Relaxed crystal structures

K2MgCr2O8·2H2O (P-1), relaxed in r2SCAN+rVV10:
{"group": "P-1", "cell": {"a": 5.616, "b": 6.354, "c": 7.407, "alpha": 110.02, "beta": 95.7, "gamma": 109.75}, "sites": [["K", "2i", 0.3431, 0.7005, 0.2382], ["Mg", "1a", 0, 0, 0], ["Cr", "2i", 0.3284, 0.6637, 0.7623], ["O", "2i", 0.049, 0.9829, 0.2712], ["O", "2i", 0.1114, 0.7074, 0.8907], ["O", "2i", 0.2296, 0.3695, 0.6248], ["O", "2i", 0.3623, 0.8154, 0.6256], ["O", "2i", 0.3902, 0.2489, 0.0818], ["H", "2i", 0.0728, 0.1438, 0.6962], ["H", "2i", 0.1126, 0.1357, 0.3904]]}

MgSn(OH)6 (R3), relaxed in r2SCAN+rVV10:
{"group": "R3", "cell": {"a": 5.362, "c": 13.923}, "sites": [["Mg", "3a", 0, 0, 0], ["Sn", "3a", 0, 0, 0.5044], ["O", "9b", 0.3067, 0.3387, 0.0868], ["O", "9b", 0.691, 0.663, 0.9213], ["H", "9b", 0.3497, 0.2256, 0.1314], ["H", "9b", 0.5411, 0.5604, 0.9691]]}

MgSi(OH)6 (R3), relaxed in r2SCAN+rVV10:
{"group": "R3", "cell": {"a": 5.073, "c": 13.046}, "sites": [["Mg", "3a", 0, 0, 0], ["Si", "3a", 0, 0, 0.5034], ["O", "9b", 0.3122, 0.3674, 0.0922], ["O", "9b", 0.6932, 0.6358, 0.9157], ["H", "9b", 0.3559, 0.241, 0.1374], ["H", "9b", 0.5388, 0.5388, 0.969]]}

MgSn(OH)6 (P1), relaxed in PBEsol:
{"group": "P1", "cell": {"a": 5.32, "b": 5.781, "c": 5.784, "alpha": 55.84, "beta": 54.14, "gamma": 53.49}, "sites": [["Mg", "1a", 0, 0, 0], ["Sn", "1a", 0.5045, 0.4986, 0.504], ["O", "1a", 0.4432, 0.0882, 0.7666], ["O", "1a", 0.7449, 0.3892, 0.1207], ["O", "1a", 0.0656, 0.7256, 0.4245], ["O", "1a", 0.5588, 0.917, 0.2397], ["O", "1a", 0.2449, 0.6131, 0.8923], ["O", "1a", 0.9408, 0.2737, 0.5822], ["H", "1a", 0.4923, 1.0193, 0.9456], ["H", "1a", 0.9265, 0.4626, 0.0078], ["H", "1a", -0.1453, 0.8413, 0.5631], ["H", "1a", 0.3423, 0.0571, 0.3512], ["H", "1a", 0.4215, 0.5036, 0.9737], ["H", "1a", 0.9953, 0.448, 0.5168]]}

MgSi(OH)6 (P1), relaxed in r2SCAN+rVV10:
{"group": "P1", "cell": {"a": 5.112, "b": 5.413, "c": 5.352, "alpha": 56.41, "beta": 55.96, "gamma": 55.33}, "sites": [["Mg", "1a", 0, 0, 0], ["Si", "1a", 0.5043, 0.4928, 0.5069], ["O", "1a", 0.4246, 0.1324, 0.7428], ["O", "1a", 0.7272, 0.3955, 0.1536], ["O", "1a", 0.1231, 0.7055, 0.4196], ["O", "1a", 0.5844, 0.8657, 0.2645], ["O", "1a", 0.2677, 0.61, 0.8563], ["O", "1a", 0.8816, 0.292, 0.5908], ["H", "1a", 0.4939, 0.0267, 0.9283], ["H", "1a", 0.9163, 0.4674, 0.034], ["H", "1a", 0.9283, 0.8301, 0.5561], ["H", "1a", 0.3852, 0.0186, 0.3674], ["H", "1a", 0.431, 0.5093, 0.958], ["H", "1a", 0.9716, 0.4523, 0.5126]]}

MgSi(OH)6 (P1), relaxed in r2SCAN:
{"group": "P1", "cell": {"a": 5.163, "b": 5.406, "c": 5.343, "alpha": 56.86, "beta": 56.81, "gamma": 56.51}, "sites": [["Mg", "1a", 0, 0, 0], ["Si", "1a", 0.5034, 0.4932, 0.5089], ["O", "1a", 0.4116, 0.1412, 0.7458], ["O", "1a", 0.7245, 0.3917, 0.1603], ["O", "1a", 0.1336, 0.7052, 0.4139], ["O", "1a", 0.5958, 0.8587, 0.2638], ["O", "1a", 0.2713, 0.6165, 0.8512], ["O", "1a", 0.8679, 0.2936, 0.6022], ["H", "1a", 0.4881, 0.031, 0.9258], ["H", "1a", 0.9072, 0.4683, 0.0393], ["H", "1a", 0.9569, 0.8339, 0.5448], ["H", "1a", 0.4223, 0.0039, 0.3772], ["H", "1a", 0.4286, 0.5166, 0.9561], ["H", "1a", 0.9648, 0.4497, 0.5169]]}

MgMn(OH)6 (R3), relaxed in r2SCAN+rVV10:
{"group": "R3", "cell": {"a": 5.171, "c": 13.271}, "sites": [["Mg", "3a", 0, 0, 0], ["Mn", "3a", 0, 0, 0.5028], ["O", "9b", 0.3148, 0.3544, 0.0889], ["O", "9b", 0.6901, 0.6449, 0.9176], ["H", "9b", 0.3552, 0.2349, 0.1365], ["H", "9b", 0.5397, 0.5395, 0.9699]]}

MgNi(OH)6 (R3), relaxed in r2SCAN+rVV10:
{"group": "R3", "cell": {"a": 5.12, "c": 13.041}, "sites": [["Mg", "3a", 0, 0, 0], ["Ni", "3a", 0, 0, 0.5027], ["O", "9b", 0.3176, 0.359, 0.0885], ["O", "9b", 0.6853, 0.6416, 0.9161], ["H", "9b", 0.3521, 0.2384, 0.1391], ["H", "9b", 0.5375, 0.5318, 0.9703]]}

MgNi(OH)6 (P1), relaxed in r2SCAN+rVV10:
{"group": "P1", "cell": {"a": 5.113, "b": 5.465, "c": 5.416, "alpha": 56.35, "beta": 55.44, "gamma": 54.75}, "sites": [["Mg", "1a", 0, 0, 0], ["Ni", "1a", 0.5023, 0.4981, 0.5023], ["O", "1a", 0.4391, 0.1139, 0.74], ["O", "1a", 0.7365, 0.3994, 0.1329], ["O", "1a", 0.1015, 0.711, 0.418], ["O", "1a", 0.5709, 0.8834, 0.2574], ["O", "1a", 0.2642, 0.6024, 0.8691], ["O", "1a", 0.9032, 0.2829, 0.5813], ["H", "1a", 0.4962, 0.0307, 0.9266], ["H", "1a", 0.9266, 0.4663, 0.0318], ["H", "1a", 0.9087, 0.8355, 0.5584], ["H", "1a", 0.3549, 0.0281, 0.3655], ["H", "1a", 0.445, 0.5062, 0.9491], ["H", "1a", 0.9734, 0.456, 0.5092]]}
